Relaxed structures from a DFT study of interstitial H near the interface of amorphous Al2O3 on amorphous InGa3Zn2O8

They can include metastable forms and reference structures, such as a clean host or a free molecule. Learned potentials proposed many of the starting structures, and made any amorphous part.

A periodic cell (Al52Ga30HIn10O158Zn20, charge -1), relaxed in r2SCAN:
271
Lattice="11 0 0 0 11 0 0 0 25.3497" pbc="T T T"
O 7.862 9.347 0.246
Ga 8.367 3.903 0.26
O 0.271 9.88 0.289
In 2.526 3.885 0.432
Zn 7.539 0.292 0.729
Zn 3.595 0.659 0.66
O 5.658 7.185 0.833
Ga 9.579 9.066 0.941
Ga 5.546 5.22 0.968
Ga 3.391 7.32 1.023
O 5.774 3.167 1.213
O 3.687 5.459 1.164
O 8.935 5.453 1.217
O 1.489 7.71 1.21
In 10.967 6.167 1.259
O 8.981 2.81 1.635
O 2.978 2.268 1.672
Zn 10.928 2.844 1.7
O 3.281 10.096 1.725
O 0.349 0.959 1.76
Zn 1.43 9.707 1.902
O 6.258 0.325 2.2
O 8.97 10.531 2.152
O 0.776 4.445 2.336
O 9.863 7.781 2.343
Ga 6.036 2.075 2.624
O 6.002 5.469 2.817
Zn 8.305 6.392 2.824
O 3.899 7.81 2.784
Ga 10.278 0.359 3.164
O 7.26 7.972 3.184
Zn 8.69 3.663 3.297
Ga 5.606 7.263 3.274
Ga 3.835 9.843 3.449
Ga 2.819 1.996 3.455
In 7.278 9.994 3.498
O 0.375 9.819 3.605
O 4.644 2.518 3.871
Zn 4.773 4.552 3.926
O 0.96 6.701 3.888
O 7.274 2.428 3.953
Ga 10.721 8.057 3.969
O 2.853 0.329 4.126
Ga 1.262 4.794 4.086
O 10.01 1.84 4.285
O 8.723 5.211 4.347
Zn 2.807 7.116 4.365
O 5.399 9.765 4.403
O 1.747 2.924 4.58
O 3.101 5.178 4.687
O 8.667 10.663 4.939
O 2.934 8.91 5.05
O 5.102 7.206 5.127
Zn 1.592 10.349 5.136
Ga 8.313 1.502 5.221
Ga 5.493 2.423 5.569
O 5.906 4.234 5.639
O 10.036 7.977 5.64
O 0.525 4.674 5.834
Zn 10.716 2.879 5.869
Ga 4.611 8.843 5.975
O 6.656 1.116 6.119
In 7.814 4.957 6.253
Zn 4.809 5.854 6.4
O 8.77 2.831 6.514
In 2.449 3.841 6.533
Zn 10.754 6.309 6.598
O 4.048 2.412 6.736
In 9.137 9.556 6.707
O 0.532 10.279 6.686
O 4.539 10.434 7
O 7.096 9.146 7.198
O 0.971 2.43 7.444
O 1.378 7.032 7.426
Ga 6.315 10.79 7.409
O 9.215 5.702 7.509
O 6.32 6.015 7.632
O 3.657 5.076 7.741
Ga 0.87 8.713 7.745
Zn 1.497 0.545 7.791
O 4.221 8.037 7.795
O 8.864 0.223 8.106
Ga 4.45 1.908 8.453
In 8.054 2.197 8.5
O 10.139 8.785 8.451
O 6.135 1.163 8.703
Zn 2.895 6.686 8.709
Ga 3.865 9.777 8.687
In 6.196 7.815 8.774
O 3.161 0.725 8.902
Ga 5.452 4.822 8.923
O 2.02 9.547 8.865
O 7.138 3.994 9.03
Ga 0.39 2.729 9.212
Zn 8.795 5.117 9.282
O 9.671 3.213 9.541
O 5.52 9.708 9.607
O 0.266 0.864 9.704
O 4.515 3.29 9.655
O 1.63 3.952 9.816
Ga 9.599 10.941 9.82
O 4.875 6.289 9.95
Ga 9.539 7.894 9.927
O 7.811 7.313 9.959
Zn 1.926 0.045 10.382
O 10.086 6.217 10.39
Zn 6.308 0.238 10.577
O 8.214 1.016 10.566
O 2.103 6.924 10.594
Ga 3.098 3.337 10.822
O 9.83 9.469 10.982
In 0.767 5.377 11.21
O 3.043 9.785 11.274
O 2.458 1.74 11.489
In 9.19 2.598 11.684
Zn 7.894 6.32 11.725
Ga 4.477 6.349 11.76
Ga 2.227 8.283 11.873
O 5.312 1.048 12.033
O 3.553 4.671 12.027
O 0.034 3.515 12.086
O 8.231 4.467 12.093
O 6.121 6.902 12.375
Zn 3.687 0.158 12.514
O 10.301 1.009 12.759
Ga 1.07 1.555 12.775
O 3.53 7.468 12.947
O 8.544 7.847 12.943
Ga 9.897 9.121 12.853
O 0.667 8.332 12.978
O 0.692 5.652 13.289
O 1.967 0.028 13.443
Ga 6.193 1.911 13.365
Ga 6.777 8.235 13.511
O 8.045 2.129 13.576
O 6.015 3.72 13.605
O 6.582 10.035 13.688
Zn 4.117 4.125 13.763
Al 7.856 4.119 13.79
Al 0.206 4.068 13.894
O 1.438 2.78 14.027
Al 0.751 7.072 14.272
Ga 9.471 0.933 14.546
O 9.761 10.013 14.453
O 9.543 4.066 14.571
O 7.523 5.631 14.751
Al 3.792 7.514 14.795
O 4.245 5.72 14.995
O 3.427 9.321 15.043
O 5.522 1.375 15.06
O 5.804 7.623 15.051
Al 2.04 10.477 15.098
Al 6.483 10.849 15.222
O 2.147 6.833 15.258
O 10.385 7.274 15.329
O 3.362 3.454 15.474
Al 5.916 5.789 15.599
O 10.563 1.936 15.745
Al 8.819 6.482 15.696
O 8.059 0.386 15.829
Al 1.522 2.506 15.835
O 0.853 4.328 15.785
Al 2.574 5.14 15.849
O 2.329 0.938 16.009
Al 10.025 8.983 15.98
O 0.763 9.633 16.027
O 8.318 8.205 16.064
Al 4.821 2.689 16.167
Al 9.872 3.533 16.358
O 5.896 4.11 16.44
O 5.808 9.816 16.445
Al 6.639 8.224 16.698
Al 4.139 9.4 16.683
O 9.045 5.173 16.913
O 8.186 2.84 16.978
O 4.147 7.686 16.996
O 6.734 6.386 17.149
Al 8.009 1.153 17.421
Al 7.392 4.397 17.36
O 2.673 5.34 17.59
O 3.043 10.236 17.646
O 4.416 1.937 17.66
O 1.825 2.706 17.656
Al 1.293 9.669 17.76
Al 2.676 1.085 17.932
O 10.284 9.064 18.041
Al 2.985 6.999 18.131
O 10.438 3.501 18.173
O 1.532 7.988 18.224
O 6.593 0.599 18.303
Al 1.33 4.286 18.34
O 9.403 0.648 18.386
O 6.931 8.564 18.428
O 1.07 0.195 18.611
O 0.255 5.728 18.586
Al 9.57 5.106 18.916
Al 7.345 6.854 18.892
Al 10.895 7.441 18.906
O 9.105 6.893 19.048
O 7.593 4.838 19.064
Al 5.219 1.579 19.212
Al 10.075 2.113 19.216
Al 9.539 10.134 19.303
Al 6.485 10.096 19.367
O 3.499 0.978 19.711
O 4.86 9.38 19.73
H 8.662 2.498 19.817
O 3.564 6.807 19.775
O 6.012 2.983 20.119
O 1.987 4.225 20.09
O 6.072 6.487 20.089
O 8.05 9.989 20.235
O 0.443 1.929 20.318
Al 1.065 0.159 20.4
Al 6.251 4.751 20.514
O 5.893 0.529 20.632
O 0.282 7.533 20.644
O 2.206 9.735 20.62
O 9.886 4.718 20.653
Al 5.008 7.842 20.678
O 10.514 10.331 20.739
Al 3.85 10.495 20.674
Al 3.027 5.503 20.816
Al 1.378 3.035 21.272
Al 6.695 1.925 21.445
O 4.461 4.654 21.434
Al 0.114 5.871 21.49
Al 1.825 8.154 21.53
O 6.322 8.534 21.74
O 1.861 6.244 21.911
O 3.677 8.143 21.919
Al 7.692 9.533 21.913
O 7.285 4.897 22.035
O 8.333 2.37 22.116
O 1.105 0.399 22.232
Al 8.993 4.243 22.176
O 2.764 2.456 22.273
O 0.45 3.964 22.415
O 4.018 10.922 22.482
Al 10.728 10.173 22.558
Al 4.218 3.401 22.667
O 9.854 6.065 22.723
O 9.204 9.046 22.718
O 5.718 2.474 22.843
O 7.213 0.021 22.924
Al 2.567 0.809 23.027
O 0.908 8.824 23.041
Al 8.494 1.274 23.502
Al 6.665 5.756 23.467
Al 4.292 7.898 23.519
Al 5.473 10.775 23.533
O 5.093 6.382 23.568
Al 9.323 7.474 23.556
O 10.043 0.456 23.88
O 9.33 3.881 24.006
Al 0.093 3.969 24.1
O 7.667 7.095 24.079
O 5.427 9.135 24.221
O 4.108 3.483 24.433
O 2.144 0.537 24.684
O 2.945 7.999 24.661
Al 5.769 2.59 24.769
Al 1.118 8.379 24.787
O 5.172 0.861 24.896
O 7.592 1.892 24.905
O 6.699 4.561 24.851
O 0.988 5.164 25.018
O 10.34 7.68 25
O 0.554 2.586 25.099
Al 6.644 8.171 25.097
Al 0.437 0.737 25.226

A periodic cell (Al52Ga30HIn10O158Zn20, net moment 1 μB), relaxed in r2SCAN:
271
Lattice="11 0 0 0 11 0 0 0 25.3497" pbc="T T T"
Al 0.486 0.79 0.027
O 7.908 9.441 0.125
O 0.254 9.924 0.235
Ga 8.277 3.997 0.324
In 2.489 3.927 0.458
Zn 7.534 0.378 0.698
Zn 3.561 0.658 0.677
O 5.583 7.255 0.683
Ga 5.51 5.303 0.96
Ga 3.436 7.396 1.021
Ga 9.573 9.106 0.952
O 3.657 5.516 1.123
O 8.935 5.543 1.135
O 5.699 3.251 1.197
O 1.493 7.743 1.181
In 10.986 6.204 1.287
O 8.953 2.874 1.618
O 2.952 2.275 1.656
O 3.246 10.075 1.707
O 0.351 0.987 1.845
Zn 10.891 2.869 1.767
Zn 1.392 9.687 1.918
O 8.96 10.585 2.105
O 6.243 0.392 2.159
O 0.814 4.462 2.299
O 9.85 7.817 2.324
Ga 5.995 2.138 2.601
O 5.988 5.566 2.788
Zn 8.267 6.433 2.783
O 3.912 7.827 2.796
O 7.231 8.056 3.028
Ga 10.224 0.365 3.236
Zn 8.708 3.668 3.343
Ga 2.798 2.019 3.449
Ga 5.612 7.34 3.372
Ga 3.816 9.859 3.439
In 7.255 10.065 3.469
O 0.351 9.827 3.61
O 0.918 6.716 3.814
O 7.245 2.478 3.918
O 4.614 2.568 3.851
Zn 4.769 4.607 3.905
Ga 10.681 8.069 3.978
O 2.844 0.344 4.109
Ga 1.262 4.811 4.075
O 9.969 1.95 4.248
O 8.702 5.281 4.301
Zn 2.753 7.147 4.336
O 5.393 9.752 4.369
O 1.736 2.96 4.568
O 3.09 5.237 4.665
O 8.718 10.734 4.857
O 2.931 8.919 5.04
Zn 1.591 10.364 5.139
Ga 8.277 1.563 5.207
O 5.173 7.237 5.186
Ga 5.46 2.462 5.554
O 5.884 4.275 5.606
O 9.999 8 5.645
O 0.503 4.72 5.813
Zn 10.674 2.933 5.886
O 6.62 1.12 6.05
Ga 4.602 8.864 5.985
In 7.791 5.03 6.218
Zn 4.787 5.857 6.412
O 8.713 2.901 6.492
In 2.418 3.873 6.545
Zn 10.735 6.337 6.61
O 4.024 2.444 6.727
In 9.125 9.612 6.679
O 0.521 10.307 6.684
O 4.522 10.465 6.985
O 7.084 9.181 7.169
O 0.932 2.466 7.432
Ga 6.304 10.827 7.381
O 9.182 5.755 7.506
O 1.326 7.074 7.462
O 6.309 6.018 7.646
O 3.627 5.107 7.75
Zn 1.496 0.595 7.761
O 4.206 8.065 7.789
Ga 0.836 8.762 7.776
O 8.837 0.284 8.052
Ga 4.432 1.94 8.443
In 8.03 2.248 8.483
O 10.101 8.904 8.503
O 6.122 1.197 8.674
Zn 2.884 6.727 8.691
Ga 3.852 9.809 8.674
In 6.188 7.843 8.758
O 3.141 0.759 8.903
O 2.014 9.566 8.884
Ga 5.452 4.848 8.953
O 7.125 4.022 9.136
Ga 0.364 2.749 9.21
Zn 8.774 5.141 9.267
O 9.645 3.24 9.527
O 5.498 9.73 9.601
O 0.242 0.887 9.711
O 4.505 3.312 9.659
O 1.622 3.975 9.794
Ga 9.594 10.916 9.751
Ga 9.498 7.929 9.939
O 4.864 6.325 9.958
O 7.771 7.351 9.995
Zn 1.896 0.062 10.366
O 10.047 6.248 10.398
Zn 6.315 0.248 10.544
O 8.213 0.993 10.55
O 2.102 6.965 10.591
Ga 3.083 3.37 10.807
O 9.807 9.488 11.012
In 0.766 5.43 11.14
O 3.011 9.824 11.296
O 2.458 1.784 11.525
In 9.135 2.579 11.643
Zn 7.873 6.303 11.725
Ga 4.466 6.371 11.756
Ga 2.209 8.313 11.871
O 5.34 1.041 12.038
O 10.997 3.527 11.967
O 3.533 4.694 12.034
O 8.236 4.456 12.16
O 6.107 6.872 12.433
Zn 3.691 0.199 12.478
O 10.303 1.098 12.845
Ga 1.083 1.583 12.796
O 3.511 7.482 12.949
Ga 9.871 9.107 12.854
O 8.537 7.814 12.988
O 0.664 8.348 13
O 0.649 5.654 13.273
Ga 6.193 1.868 13.396
O 1.994 0.091 13.472
Ga 6.774 8.225 13.54
O 8.037 2.125 13.634
O 5.987 3.676 13.677
Al 0.069 4.067 13.67
Zn 4.107 4.134 13.752
Al 7.829 4.079 13.833
O 6.587 10.02 13.761
O 1.299 2.872 14.072
Al 0.742 7.069 14.265
O 9.724 10.021 14.449
Ga 9.465 0.939 14.586
O 9.572 4.054 14.604
O 7.511 5.584 14.807
Al 3.777 7.501 14.768
O 4.227 5.705 15.005
O 5.528 1.351 15.108
O 5.782 7.608 15.092
O 3.431 9.299 15.067
Al 2.07 10.481 15.091
O 2.132 6.808 15.266
O 10.38 7.272 15.329
Al 6.5 10.835 15.289
O 3.321 3.434 15.504
Al 5.892 5.787 15.623
Al 8.819 6.481 15.689
Al 1.502 2.522 15.831
O 8.08 0.383 15.894
O 10.578 1.911 15.907
Al 2.601 5.146 15.887
Al 9.992 8.981 15.948
O 2.348 0.961 16.01
O 8.292 8.188 16.048
O 0.758 9.639 15.967
O 0.907 4.296 16.14
Al 4.828 2.695 16.152
Al 9.881 3.579 16.384
O 5.85 4.125 16.485
O 5.804 9.801 16.514
Al 6.643 8.203 16.73
Al 4.138 9.354 16.708
O 8.16 2.893 16.933
O 9.055 5.2 16.938
O 4.135 7.66 17.06
O 6.73 6.367 17.189
Al 8.033 1.233 17.446
Al 7.375 4.438 17.353
O 2.731 5.329 17.639
O 2.994 10.202 17.62
O 4.403 1.95 17.658
Al 1.243 9.632 17.682
O 1.639 2.527 17.786
Al 2.78 1.027 17.883
O 10.224 9.097 17.935
O 10.398 3.468 18.21
Al 1.246 4.349 18.181
Al 2.943 7.008 18.165
O 1.475 7.994 18.23
O 6.628 0.621 18.328
O 9.451 0.812 18.419
O 1 0.198 18.507
Al 0.016 1.794 18.492
O 0.211 5.763 18.534
O 6.975 8.545 18.461
Al 9.565 5.081 18.913
Al 7.327 6.824 18.938
Al 10.84 7.449 18.924
O 7.606 4.783 19.085
O 9.081 6.891 19.107
Al 5.229 1.558 19.207
Al 9.492 10.209 19.181
Al 6.47 10.058 19.367
O 3.454 0.931 19.655
O 4.834 9.312 19.66
O 3.404 6.861 19.859
O 1.897 4.203 20.005
O 5.975 6.39 20.039
O 0.513 1.813 20.246
O 6.094 2.856 20.158
O 8.071 10.15 20.21
Al 1.106 0.097 20.369
Al 6.225 4.65 20.516
O 10.62 10.102 20.483
O 5.738 0.42 20.6
O 9.896 4.748 20.639
O 2.242 9.705 20.591
Al 3.004 5.392 20.745
O 0.315 7.483 20.669
Al 5.052 7.82 20.671
Al 3.913 10.485 20.662
Al 1.306 3.019 21.191
O 4.416 4.508 21.337
Al 2.012 7.979 21.408
Al 6.665 1.713 21.547
Al 0.142 5.825 21.528
O 6.469 8.509 21.561
O 1.908 6.129 21.91
O 3.764 8.188 21.912
Al 7.702 9.642 21.879
O 8.328 2.432 21.969
O 7.265 4.923 22.02
Al 8.962 4.298 22.086
O 2.645 2.365 22.222
Al 10.9 9.671 22.158
O 0.924 0.187 22.261
O 0.399 3.915 22.395
O 3.935 10.925 22.482
Al 4.126 3.307 22.626
O 9.261 9.096 22.695
O 7.09 0.136 22.768
O 5.646 2.427 22.84
O 9.837 6.004 22.773
Al 2.424 0.722 22.998
O 1.008 8.57 22.966
Al 6.634 5.804 23.434
O 5.05 6.372 23.406
Al 4.302 7.906 23.53
Al 5.414 10.844 23.515
Al 8.622 1.937 23.633
Al 9.316 7.462 23.573
O 9.286 3.668 23.968
O 7.642 7.157 24.024
Al 0.086 3.966 24.097
O 5.473 9.169 24.106
H 9.514 10.845 24.151
O 9.838 0.753 24.269
O 4.021 3.481 24.384
O 2.111 0.554 24.682
O 2.973 8.063 24.662
Al 5.649 2.61 24.78
O 6.681 4.666 24.845
Al 1.138 8.367 24.771
O 5.124 0.867 24.915
O 7.446 2.035 24.918
O 0.931 5.201 24.985
O 10.34 7.722 24.98
O 0.556 2.619 25.133
Al 6.66 8.258 25.063

A periodic cell (Al52Ga30HIn10O158Zn20, charge +1), relaxed in r2SCAN:
271
Lattice="11 0 0 0 11 0 0 0 25.3497" pbc="T T T"
O 7.86 9.363 0.207
Ga 8.298 3.942 0.303
O 0.292 9.913 0.292
In 2.517 3.902 0.442
Zn 7.481 0.293 0.618
Zn 3.613 0.674 0.697
O 5.604 7.169 0.72
Ga 5.528 5.235 0.972
Ga 3.426 7.343 1.005
Ga 9.579 9.102 0.95
O 8.945 5.503 1.105
O 5.833 3.197 1.193
O 3.673 5.466 1.156
O 1.507 7.73 1.201
In 10.991 6.2 1.273
O 8.994 2.848 1.606
O 3.003 2.292 1.678
Zn 10.938 2.869 1.728
O 3.294 10.085 1.717
O 0.365 0.994 1.787
Zn 1.442 9.695 1.923
O 8.982 10.558 2.119
O 6.272 0.351 2.153
O 0.797 4.468 2.322
O 9.86 7.792 2.336
Ga 6.041 2.09 2.616
O 6.005 5.505 2.802
Zn 8.297 6.394 2.774
O 3.928 7.809 2.777
O 7.251 8 3.068
Ga 10.273 0.369 3.177
Zn 8.73 3.627 3.329
Ga 5.62 7.287 3.337
Ga 3.852 9.852 3.445
In 7.289 10.018 3.449
Ga 2.826 2.01 3.463
O 0.374 9.828 3.608
O 7.283 2.431 3.934
O 4.653 2.534 3.86
Zn 4.779 4.573 3.92
O 0.948 6.715 3.86
Ga 10.707 8.067 3.973
O 2.86 0.334 4.113
Ga 1.274 4.811 4.084
O 9.997 1.889 4.261
O 8.723 5.232 4.296
Zn 2.793 7.135 4.331
O 5.426 9.762 4.381
O 1.755 2.948 4.576
O 3.11 5.214 4.677
O 8.686 10.684 4.899
O 2.96 8.912 5.034
Zn 1.611 10.345 5.138
Ga 8.305 1.514 5.221
O 5.168 7.22 5.163
Ga 5.484 2.438 5.569
O 5.906 4.249 5.62
O 10.028 7.991 5.644
O 0.523 4.7 5.825
Zn 10.698 2.912 5.879
Ga 4.632 8.855 5.976
O 6.65 1.129 6.11
In 7.807 4.994 6.214
Zn 4.8 5.856 6.409
O 8.751 2.864 6.493
In 2.436 3.857 6.544
Zn 10.754 6.325 6.61
O 4.041 2.43 6.734
In 9.123 9.573 6.687
O 0.552 10.294 6.69
O 4.537 10.451 6.989
O 7.088 9.158 7.193
O 0.95 2.454 7.441
Ga 6.315 10.806 7.407
O 9.194 5.729 7.487
O 1.344 7.058 7.473
O 6.315 6.007 7.642
O 3.641 5.091 7.743
Zn 1.497 0.582 7.778
O 4.221 8.05 7.783
Ga 0.856 8.747 7.777
O 8.841 0.254 8.063
Ga 4.44 1.923 8.452
In 8.036 2.222 8.477
O 10.114 8.868 8.482
O 6.125 1.177 8.7
Zn 2.903 6.713 8.698
Ga 3.86 9.791 8.67
In 6.187 7.819 8.773
O 3.146 0.743 8.902
Ga 5.454 4.831 8.944
O 2.027 9.542 8.902
O 7.131 4.001 9.09
Ga 0.37 2.742 9.218
Zn 8.78 5.135 9.26
O 9.646 3.22 9.518
O 5.503 9.714 9.606
O 0.253 0.872 9.7
O 4.508 3.298 9.663
O 1.634 3.959 9.795
Ga 9.596 10.919 9.763
Ga 9.512 7.905 9.924
O 4.866 6.304 9.954
O 7.793 7.297 9.973
O 10.098 6.234 10.347
Zn 1.915 0.06 10.38
Zn 6.299 0.243 10.568
O 8.213 0.99 10.552
O 2.157 6.947 10.623
Ga 3.089 3.35 10.82
O 9.8 9.476 10.987
In 0.79 5.422 11.147
O 3.009 9.823 11.323
O 2.45 1.768 11.534
In 9.135 2.58 11.647
Zn 7.836 6.302 11.737
Ga 4.424 6.38 11.754
Ga 2.213 8.313 11.903
O 10.995 3.532 11.957
O 3.519 4.686 12.037
O 5.319 1.03 12.054
O 8.226 4.457 12.145
O 6.076 6.902 12.403
Zn 3.682 0.175 12.538
O 10.298 1.101 12.831
Ga 1.081 1.569 12.814
Ga 9.856 9.101 12.834
O 3.502 7.485 12.985
O 8.507 7.83 12.96
O 0.643 8.339 12.989
O 0.635 5.649 13.267
Ga 6.183 1.865 13.406
O 1.971 0.08 13.511
Ga 6.744 8.24 13.53
O 8.03 2.116 13.623
O 5.987 3.679 13.661
Al 0.06 4.061 13.668
Zn 4.111 4.147 13.761
Al 7.827 4.085 13.828
O 6.575 10.035 13.774
O 1.289 2.868 14.073
Al 0.723 7.06 14.261
O 9.717 10.03 14.415
Ga 9.452 0.949 14.584
O 9.56 4.036 14.59
O 7.512 5.599 14.791
Al 3.759 7.51 14.826
O 4.222 5.71 15.014
O 5.527 1.359 15.118
O 5.792 7.613 15.09
O 3.384 9.316 15.094
Al 2.02 10.487 15.148
O 2.106 6.799 15.265
O 10.354 7.289 15.313
Al 6.495 10.841 15.312
O 3.31 3.434 15.499
Al 5.893 5.785 15.621
Al 8.798 6.494 15.714
Al 1.478 2.526 15.842
O 8.093 0.362 15.915
O 10.565 1.906 15.906
Al 2.58 5.139 15.879
Al 9.969 9.003 15.911
O 2.317 0.973 16.043
O 0.687 9.676 16.048
O 0.88 4.291 16.133
O 8.297 8.216 16.084
Al 4.815 2.699 16.161
Al 9.88 3.582 16.384
O 5.855 4.12 16.476
O 5.772 9.808 16.521
Al 6.62 8.209 16.726
Al 4.099 9.38 16.736
O 8.164 2.876 16.923
O 9.05 5.194 16.929
O 4.11 7.664 16.998
O 6.74 6.363 17.18
Al 7.381 4.417 17.351
Al 8.045 1.222 17.47
O 2.719 5.326 17.622
O 2.941 10.217 17.648
O 4.381 1.958 17.665
O 1.62 2.546 17.816
Al 1.188 9.639 17.781
Al 2.75 1.042 17.92
O 10.266 9.126 18.145
O 10.376 3.479 18.224
Al 1.256 4.369 18.209
Al 2.957 7 18.15
O 1.489 7.975 18.236
O 6.614 0.627 18.321
O 9.422 0.845 18.527
Al 0.003 1.823 18.543
O 6.938 8.534 18.453
O 0.956 0.223 18.605
O 0.205 5.762 18.564
Al 9.561 5.074 18.93
Al 7.327 6.834 18.93
Al 10.836 7.457 18.951
O 7.616 4.727 19.087
O 9.071 6.868 19.103
Al 5.207 1.56 19.205
Al 6.434 10.05 19.332
Al 9.515 10.253 19.359
O 4.792 9.306 19.62
O 3.429 0.959 19.674
O 3.56 6.815 19.78
O 1.941 4.286 20.036
O 6.048 6.382 20.073
O 6.094 2.814 20.207
O 8.001 10.113 20.233
O 0.483 1.923 20.292
Al 1.066 0.169 20.48
Al 6.261 4.631 20.508
O 5.676 0.379 20.56
Al 5 7.801 20.623
O 2.18 9.759 20.595
O 9.909 4.777 20.682
O 0.294 7.518 20.678
Al 3.876 10.473 20.654
Al 3.05 5.486 20.784
O 10.493 10.371 20.796
H 9.055 1.838 21.177
Al 1.404 3.068 21.209
O 4.472 4.573 21.355
Al 0.229 5.87 21.507
Al 1.839 8.185 21.532
Al 6.559 1.577 21.571
O 6.365 8.472 21.607
O 8.402 2.08 21.856
O 1.946 6.278 21.925
O 3.692 8.232 21.884
Al 7.626 9.581 21.897
O 7.301 4.891 22.05
O 2.766 2.471 22.244
Al 9.04 4.631 22.188
O 1.081 0.421 22.283
O 0.544 4.042 22.391
O 3.969 10.944 22.494
Al 10.699 10.208 22.605
O 6.964 0.069 22.745
Al 4.224 3.399 22.658
O 9.146 9.127 22.749
O 9.904 6.106 22.789
O 5.749 2.499 22.859
Al 2.552 0.849 23.043
O 0.881 8.842 23.041
Al 6.608 5.786 23.441
O 5.017 6.337 23.432
Al 4.26 7.876 23.482
Al 8.855 1.789 23.625
Al 9.306 7.556 23.578
Al 5.388 10.75 23.56
O 9.333 3.639 23.812
O 10.085 0.568 23.927
O 7.642 7.112 24.028
Al 0.143 3.967 24.064
O 5.422 9.098 24.168
O 4.101 3.47 24.427
O 2.937 8.004 24.637
O 2.176 0.589 24.711
O 7.604 1.96 24.845
Al 5.758 2.594 24.759
O 6.703 4.601 24.816
Al 1.123 8.406 24.79
O 5.206 0.852 24.929
O 0.955 5.184 25.004
O 10.331 7.731 25.006
O 0.552 2.611 25.098
Al 6.642 8.186 25.082
Al 0.483 0.757 25.281
